Relaxed structures: Fm-3m NaCl(110) on Pmc21 AlGaN2(100) [wurtzite (11-20)]

4 cells of NaCl(110) on 3 of AlGaN2(100), with [001] along [010]; the film is strained by −2.1% and −2.8% in the plane and +2.2% along its normal. The learned potential PET-MAD placed the film on the substrate, for up to three pairs of terminations. DFT then relaxed up to 6 Å on each side of the interface, with the rest of the substrate held and the rest of the film rigid, and the same atoms of each slab alone.

The interface (36 Al, 40 Cl, 36 Ga, 72 N and 40 Na atoms), relaxed in r2SCAN+rVV10:
224
Lattice="0 5.4351 0 -15.2632 0 0 0 0 51.2" pbc="T T F"
N -14.648 0.947 6.686
N -9.56 0.947 6.686
N -4.472 0.947 6.686
N -12.105 4.485 6.686
N -7.017 4.485 6.686
N -1.93 4.485 6.686
Ga -12.839 0.736 6.865
Ga -7.752 0.736 6.865
Ga -2.664 0.736 6.865
Ga -10.296 4.695 6.865
Ga -5.208 4.695 6.865
Ga -0.12 4.695 6.865
Al -15.259 1.836 8.193
N -12.06 1.845 8.218
Al -10.171 1.836 8.193
N -6.972 1.845 8.218
Al -5.084 1.836 8.193
N -1.884 1.845 8.218
N -14.607 3.588 8.219
Al -12.718 3.597 8.192
N -9.519 3.588 8.219
Al -7.631 3.597 8.192
N -4.431 3.588 8.219
Al -2.543 3.597 8.192
Ga -12.723 0.906 9.819
Ga -7.635 0.906 9.819
Ga -2.547 0.906 9.819
N -14.685 0.953 9.795
N -9.597 0.953 9.795
N -4.509 0.953 9.795
N -12.142 4.481 9.794
Ga -10.18 4.528 9.819
N -7.054 4.481 9.794
Ga -5.092 4.528 9.819
N -1.966 4.481 9.794
Ga -0.004 4.528 9.819
N -12.069 1.85 11.368
Al -10.177 1.818 11.37
N -6.981 1.85 11.368
Al -5.09 1.818 11.37
N -1.894 1.85 11.368
Al -0.002 1.818 11.37
N -14.614 3.585 11.369
Al -12.722 3.617 11.37
N -9.526 3.585 11.369
Al -7.634 3.617 11.37
N -4.438 3.585 11.369
Al -2.546 3.617 11.37
N -14.683 0.944 12.938
Ga -12.722 0.915 12.938
N -9.595 0.944 12.938
Ga -7.634 0.915 12.938
N -4.507 0.944 12.938
Ga -2.546 0.915 12.938
N -12.139 4.491 12.938
Ga -10.178 4.52 12.938
N -7.051 4.491 12.938
Ga -5.09 4.52 12.938
N -1.963 4.491 12.938
Ga -0.002 4.52 12.938
Al -10.176 1.816 14.509
Al -5.088 1.816 14.509
Al 0 1.816 14.509
N -12.064 1.854 14.509
N -6.976 1.854 14.509
N -1.889 1.854 14.509
N -14.608 3.581 14.509
Al -12.72 3.619 14.509
N -9.52 3.581 14.509
Al -7.632 3.619 14.509
N -4.433 3.581 14.509
Al -2.544 3.619 14.509
N -14.683 0.944 16.079
Ga -12.722 0.915 16.079
N -9.595 0.944 16.079
Ga -7.634 0.915 16.079
N -4.507 0.944 16.079
Ga -2.546 0.915 16.079
N -12.139 4.491 16.079
Ga -10.178 4.52 16.079
N -7.051 4.491 16.079
Ga -5.09 4.52 16.079
N -1.963 4.491 16.079
Ga -0.002 4.52 16.079
Al -10.176 1.816 17.65
Al -5.088 1.816 17.65
Al 0 1.816 17.65
N -12.064 1.854 17.65
N -6.976 1.854 17.65
N -1.889 1.854 17.65
N -14.608 3.581 17.65
Al -12.72 3.619 17.65
N -9.52 3.581 17.65
Al -7.632 3.619 17.65
N -4.433 3.581 17.65
Al -2.544 3.619 17.65
N -14.679 0.939 19.22
Ga -12.719 0.918 19.224
N -9.591 0.942 19.221
Ga -7.634 0.917 19.219
N -4.504 0.941 19.226
Ga -2.545 0.914 19.217
Ga -15.257 4.518 19.224
N -12.137 4.496 19.218
Ga -10.181 4.521 19.224
N -7.042 4.5 19.203
Ga -5.085 4.519 19.225
N -1.955 4.497 19.204
Al -7.632 3.616 20.742
Al -2.539 3.61 20.745
Al -15.261 1.81 20.79
N -12.069 1.848 20.787
Al -10.177 1.82 20.789
N -6.983 1.846 20.785
Al -5.09 1.815 20.799
N -1.894 1.84 20.784
N -14.612 3.583 20.793
Al -12.717 3.62 20.787
N -9.524 3.594 20.798
N -4.431 3.586 20.799
N -7.021 4.501 22.314
N -1.957 4.495 22.326
N -14.681 0.925 22.38
Ga -12.714 0.922 22.4
N -9.575 0.943 22.373
Ga -7.618 0.897 22.399
N -4.502 0.938 22.389
Ga -2.548 0.894 22.389
Ga -15.256 4.509 22.403
N -12.136 4.509 22.366
Ga -10.181 4.538 22.411
Ga -5.075 4.525 22.409
Al -7.709 3.414 23.617
Al -2.665 3.422 23.638
Al -10.223 1.939 23.814
Al -0.106 1.922 23.802
Al -12.8 3.532 23.816
N -6.939 1.839 23.918
N -1.897 1.839 23.91
N -12.028 1.882 23.884
Al -5.142 1.899 23.876
N -14.623 3.568 23.933
N -9.46 3.597 23.921
N -4.421 3.592 23.963
Cl -12.258 4.26 25.956
Cl -9.576 1.242 26.135
Na -12.38 1.459 26.061
Cl -15.079 1.204 26.237
Cl -4.629 1.176 26.154
Na -15.148 3.976 26.195
Na -9.536 4.008 26.208
Na -4.682 3.947 26.27
Na -2.627 1.201 28.121
Na -6.556 1.199 28.198
Cl -6.632 3.912 28.213
Cl -2.617 3.914 28.154
Na -10.259 1.102 28.748
Cl -14.199 3.775 28.725
Cl -10.325 3.822 28.743
Na -14.257 1.047 28.792
Cl -4.61 1.171 30.279
Na -4.619 3.888 30.284
Cl -12.252 1.105 30.533
Cl -8.31 1.135 30.48
Cl -0.95 1.119 30.487
Na -0.926 3.835 30.472
Na -8.337 3.851 30.488
Na -12.264 3.822 30.569
Na -14.166 1.133 32.501
Na -10.351 1.133 32.501
Na -6.535 1.133 32.501
Na -2.719 1.133 32.501
Cl -14.166 3.85 32.501
Cl -10.351 3.85 32.501
Cl -6.535 3.85 32.501
Cl -2.719 3.85 32.501
Cl -12.258 1.133 34.507
Cl -8.443 1.133 34.507
Cl -4.627 1.133 34.507
Cl -0.811 1.133 34.507
Na -12.258 3.85 34.507
Na -8.443 3.85 34.507
Na -4.627 3.85 34.507
Na -0.811 3.85 34.507
Na -14.166 1.133 36.514
Na -10.351 1.133 36.514
Na -6.535 1.133 36.514
Na -2.719 1.133 36.514
Cl -14.166 3.85 36.514
Cl -10.351 3.85 36.514
Cl -6.535 3.85 36.514
Cl -2.719 3.85 36.514
Cl -12.258 1.133 38.52
Cl -8.443 1.133 38.52
Cl -4.627 1.133 38.52
Cl -0.811 1.133 38.52
Na -12.258 3.85 38.52
Na -8.443 3.85 38.52
Na -4.627 3.85 38.52
Na -0.811 3.85 38.52
Na -14.169 1.132 40.492
Na -10.353 1.132 40.492
Na -6.537 1.132 40.492
Na -2.721 1.132 40.492
Cl -14.165 3.849 40.546
Cl -10.349 3.849 40.546
Cl -6.533 3.849 40.546
Cl -2.717 3.849 40.546
Cl -12.261 1.131 42.499
Cl -8.445 1.131 42.499
Cl -4.629 1.131 42.499
Cl -0.813 1.131 42.499
Na -12.253 3.849 42.606
Na -8.437 3.849 42.606
Na -4.622 3.849 42.606
Na -0.806 3.849 42.606
Na -14.172 1.132 44.37
Na -10.356 1.132 44.37
Na -6.54 1.132 44.37
Na -2.724 1.132 44.37
Cl -14.161 3.847 44.578
Cl -10.345 3.847 44.578
Cl -6.53 3.847 44.578
Cl -2.714 3.847 44.578

The strained slab of Fm-3m NaCl(110) alone (40 Cl and 40 Na atoms), relaxed in r2SCAN+rVV10:
80
Lattice="0 5.4351 0 -15.2632 0 0 0 0 33.6" pbc="T T F"
Cl -14.114 3.82 6.758
Na -14.105 1.099 6.944
Cl -12.114 1.108 8.732
Cl -4.785 1.103 8.713
Cl -0.811 1.107 8.734
Na -12.236 3.827 8.796
Na -0.692 3.826 8.788
Na -4.775 3.823 8.886
Na -14.148 1.117 10.723
Na -2.769 1.106 10.655
Cl -10.34 3.829 10.749
Cl -2.72 3.824 10.679
Na -10.417 1.116 10.83
Na -6.462 1.108 10.826
Cl -14.137 3.83 10.784
Cl -6.577 3.823 10.809
Cl -8.446 1.109 12.738
Cl -0.831 1.109 12.725
Na -8.464 3.828 12.744
Cl -12.283 1.111 12.785
Cl -4.596 1.107 12.775
Na -12.236 3.829 12.765
Na -4.63 3.825 12.75
Na -0.823 3.828 12.758
Na -14.169 1.109 14.764
Na -10.353 1.109 14.764
Na -6.538 1.109 14.764
Na -2.722 1.109 14.764
Cl -14.169 3.827 14.764
Cl -10.353 3.827 14.764
Cl -6.538 3.827 14.764
Cl -2.722 3.827 14.764
Cl -12.261 1.109 16.771
Cl -8.445 1.109 16.771
Cl -4.63 1.109 16.771
Cl -0.814 1.109 16.771
Na -12.261 3.827 16.771
Na -8.445 3.827 16.771
Na -4.63 3.827 16.771
Na -0.814 3.827 16.771
Na -14.169 1.109 18.777
Na -10.353 1.109 18.777
Na -6.538 1.109 18.777
Na -2.722 1.109 18.777
Cl -14.169 3.827 18.777
Cl -10.353 3.827 18.777
Cl -6.538 3.827 18.777
Cl -2.722 3.827 18.777
Cl -12.261 1.109 20.784
Cl -8.445 1.109 20.784
Cl -4.63 1.109 20.784
Cl -0.814 1.109 20.784
Na -12.261 3.827 20.784
Na -8.445 3.827 20.784
Na -4.63 3.827 20.784
Na -0.814 3.827 20.784
Na -14.172 1.109 22.755
Na -10.356 1.109 22.755
Na -6.54 1.109 22.755
Na -2.724 1.109 22.755
Cl -14.167 3.825 22.81
Cl -10.352 3.825 22.81
Cl -6.536 3.825 22.81
Cl -2.72 3.825 22.81
Cl -12.263 1.107 24.762
Cl -8.447 1.107 24.762
Cl -4.632 1.107 24.762
Cl -0.816 1.107 24.762
Na -12.256 3.825 24.87
Na -8.44 3.825 24.87
Na -4.624 3.825 24.87
Na -0.808 3.825 24.87
Na -14.175 1.108 26.634
Na -10.359 1.108 26.634
Na -6.543 1.108 26.634
Na -2.727 1.108 26.634
Cl -14.164 3.824 26.841
Cl -10.348 3.824 26.841
Cl -6.532 3.824 26.841
Cl -2.716 3.824 26.841

The interface (36 Al, 40 Cl, 36 Ga, 72 N and 40 Na atoms), relaxed in r2SCAN+rVV10:
224
Lattice="0 5.4351 0 -15.2632 0 0 0 0 51.2" pbc="T T F"
N -12.029 1.844 6.633
N -6.941 1.844 6.633
N -1.853 1.844 6.633
N -14.574 3.591 6.633
N -9.486 3.591 6.633
N -4.398 3.591 6.633
Al -10.269 1.993 6.845
Al -5.181 1.993 6.845
Al -0.094 1.993 6.845
Al -12.814 3.441 6.848
Al -7.726 3.441 6.848
Al -2.639 3.441 6.848
Ga -12.71 0.9 8.149
Ga -7.622 0.9 8.149
Ga -2.534 0.9 8.149
N -14.666 0.937 8.201
N -9.578 0.937 8.201
N -4.49 0.937 8.201
Ga -15.253 4.534 8.151
N -12.123 4.497 8.203
Ga -10.166 4.534 8.151
N -7.035 4.497 8.203
Ga -5.078 4.534 8.151
N -1.947 4.497 8.203
Al -15.261 1.819 9.792
N -12.069 1.841 9.767
Al -10.173 1.819 9.792
N -6.981 1.841 9.767
Al -5.085 1.819 9.792
N -1.893 1.841 9.767
N -14.613 3.593 9.767
Al -12.718 3.615 9.793
N -9.526 3.593 9.767
Al -7.63 3.615 9.793
N -4.438 3.593 9.767
Al -2.542 3.615 9.793
N -14.675 0.94 11.345
Ga -12.716 0.913 11.341
N -9.587 0.94 11.345
Ga -7.629 0.913 11.341
N -4.5 0.94 11.345
Ga -2.541 0.913 11.341
Ga -15.26 4.521 11.341
N -12.131 4.494 11.345
Ga -10.172 4.521 11.341
N -7.043 4.494 11.345
Ga -5.084 4.521 11.341
N -1.956 4.494 11.345
Al -10.176 1.816 12.91
Al -5.088 1.816 12.91
Al 0 1.816 12.91
N -12.064 1.854 12.91
N -6.976 1.854 12.91
N -1.889 1.854 12.91
N -14.608 3.581 12.91
Al -12.72 3.619 12.91
N -9.52 3.581 12.91
Al -7.632 3.619 12.91
N -4.433 3.581 12.91
Al -2.544 3.619 12.91
N -14.683 0.944 14.481
Ga -12.722 0.915 14.481
N -9.595 0.944 14.481
Ga -7.634 0.915 14.481
N -4.507 0.944 14.481
Ga -2.546 0.915 14.481
N -12.139 4.491 14.481
Ga -10.178 4.52 14.481
N -7.051 4.491 14.481
Ga -5.09 4.52 14.481
N -1.963 4.491 14.481
Ga -0.002 4.52 14.481
Al -10.176 1.816 16.051
Al -5.088 1.816 16.051
Al 0 1.816 16.051
N -12.064 1.854 16.051
N -6.976 1.854 16.051
N -1.889 1.854 16.051
N -14.608 3.581 16.051
Al -12.72 3.619 16.051
N -9.52 3.581 16.051
Al -7.632 3.619 16.051
N -4.433 3.581 16.051
Al -2.544 3.619 16.051
N -14.683 0.944 17.622
Ga -12.722 0.915 17.622
N -9.595 0.944 17.622
Ga -7.634 0.915 17.622
N -4.507 0.944 17.622
Ga -2.546 0.915 17.622
N -12.139 4.491 17.622
Ga -10.178 4.52 17.622
N -7.051 4.491 17.622
Ga -5.09 4.52 17.622
N -1.963 4.491 17.622
Ga -0.002 4.52 17.622
N -12.068 1.849 19.2
Al -10.177 1.818 19.19
Al -5.088 1.817 19.192
N -1.891 1.849 19.195
Al -0.001 1.817 19.191
N -6.979 1.851 19.194
N -14.606 3.582 19.183
Al -12.716 3.618 19.198
N -9.519 3.584 19.183
Al -7.626 3.62 19.196
N -4.436 3.586 19.192
Al -2.547 3.616 19.195
N -4.505 0.946 20.749
Ga -10.176 4.533 20.728
Ga -0.004 4.528 20.727
N -14.682 0.948 20.753
Ga -12.725 0.913 20.775
Ga -7.633 0.915 20.761
Ga -2.549 0.907 20.762
N -9.595 0.952 20.752
N -12.133 4.489 20.768
N -7.049 4.492 20.761
Ga -5.087 4.525 20.763
N -1.961 4.482 20.764
N -14.582 3.576 22.308
N -9.514 3.579 22.315
N -4.424 3.575 22.342
Al -15.246 1.828 22.359
Al -10.177 1.831 22.353
Al -5.077 1.817 22.35
N -1.87 1.847 22.35
N -12.059 1.853 22.365
N -6.969 1.864 22.352
Al -12.704 3.612 22.372
Al -7.625 3.623 22.364
Al -2.539 3.598 22.367
Ga -10.293 4.694 23.643
Ga -0.081 4.707 23.623
Ga -12.78 0.833 23.847
Ga -7.74 0.803 23.759
Ga -2.607 0.792 23.781
N -4.46 0.909 23.817
Ga -5.176 4.605 23.789
N -14.629 0.942 23.859
N -9.581 0.937 23.85
N -12.111 4.494 23.903
N -7.051 4.511 23.877
N -1.891 4.487 23.865
Na -4.762 1.32 26.022
Cl -4.638 3.954 26.004
Cl -1.947 1.441 26.198
Cl -12.264 1.494 26.213
Na -7.503 4.14 26.202
Na -1.914 4.118 26.205
Cl -7.472 1.466 26.32
Na -12.314 4.165 26.263
Na -10.25 1.466 28.18
Cl -14.253 4.189 28.238
Cl -10.259 4.187 28.182
Na -14.178 1.468 28.263
Na -2.627 1.517 28.796
Na -6.616 1.55 28.847
Cl -2.68 4.232 28.775
Cl -6.574 4.262 28.771
Cl -12.237 1.483 30.333
Na -12.245 4.2 30.318
Cl -8.579 1.512 30.537
Cl -0.673 1.502 30.527
Na -8.559 4.23 30.513
Na -0.698 4.22 30.525
Cl -4.614 1.518 30.585
Na -4.626 4.235 30.604
Na -14.162 1.504 32.546
Na -10.346 1.504 32.546
Na -6.53 1.504 32.546
Na -2.714 1.504 32.546
Cl -14.162 4.221 32.546
Cl -10.346 4.221 32.546
Cl -6.53 4.221 32.546
Cl -2.714 4.221 32.546
Cl -12.254 1.504 34.553
Cl -8.438 1.504 34.553
Cl -4.622 1.504 34.553
Cl -0.806 1.504 34.553
Na -12.254 4.221 34.553
Na -8.438 4.221 34.553
Na -4.622 4.221 34.553
Na -0.806 4.221 34.553
Na -14.162 1.504 36.559
Na -10.346 1.504 36.559
Na -6.53 1.504 36.559
Na -2.714 1.504 36.559
Cl -14.162 4.221 36.559
Cl -10.346 4.221 36.559
Cl -6.53 4.221 36.559
Cl -2.714 4.221 36.559
Cl -12.254 1.504 38.566
Cl -8.438 1.504 38.566
Cl -4.622 1.504 38.566
Cl -0.806 1.504 38.566
Na -12.254 4.221 38.566
Na -8.438 4.221 38.566
Na -4.622 4.221 38.566
Na -0.806 4.221 38.566
Na -14.164 1.503 40.537
Na -10.348 1.503 40.537
Na -6.533 1.503 40.537
Na -2.717 1.503 40.537
Cl -14.16 4.22 40.592
Cl -10.344 4.22 40.592
Cl -6.528 4.22 40.592
Cl -2.713 4.22 40.592
Cl -12.256 1.501 42.544
Cl -8.44 1.501 42.544
Cl -4.624 1.501 42.544
Cl -0.808 1.501 42.544
Na -12.248 4.22 42.652
Na -8.433 4.22 42.652
Na -4.617 4.22 42.652
Na -0.801 4.22 42.652
Na -14.167 1.502 44.416
Na -10.351 1.502 44.416
Na -6.535 1.502 44.416
Na -2.72 1.502 44.416
Cl -14.157 4.218 44.624
Cl -10.341 4.218 44.624
Cl -6.525 4.218 44.624
Cl -2.709 4.218 44.624
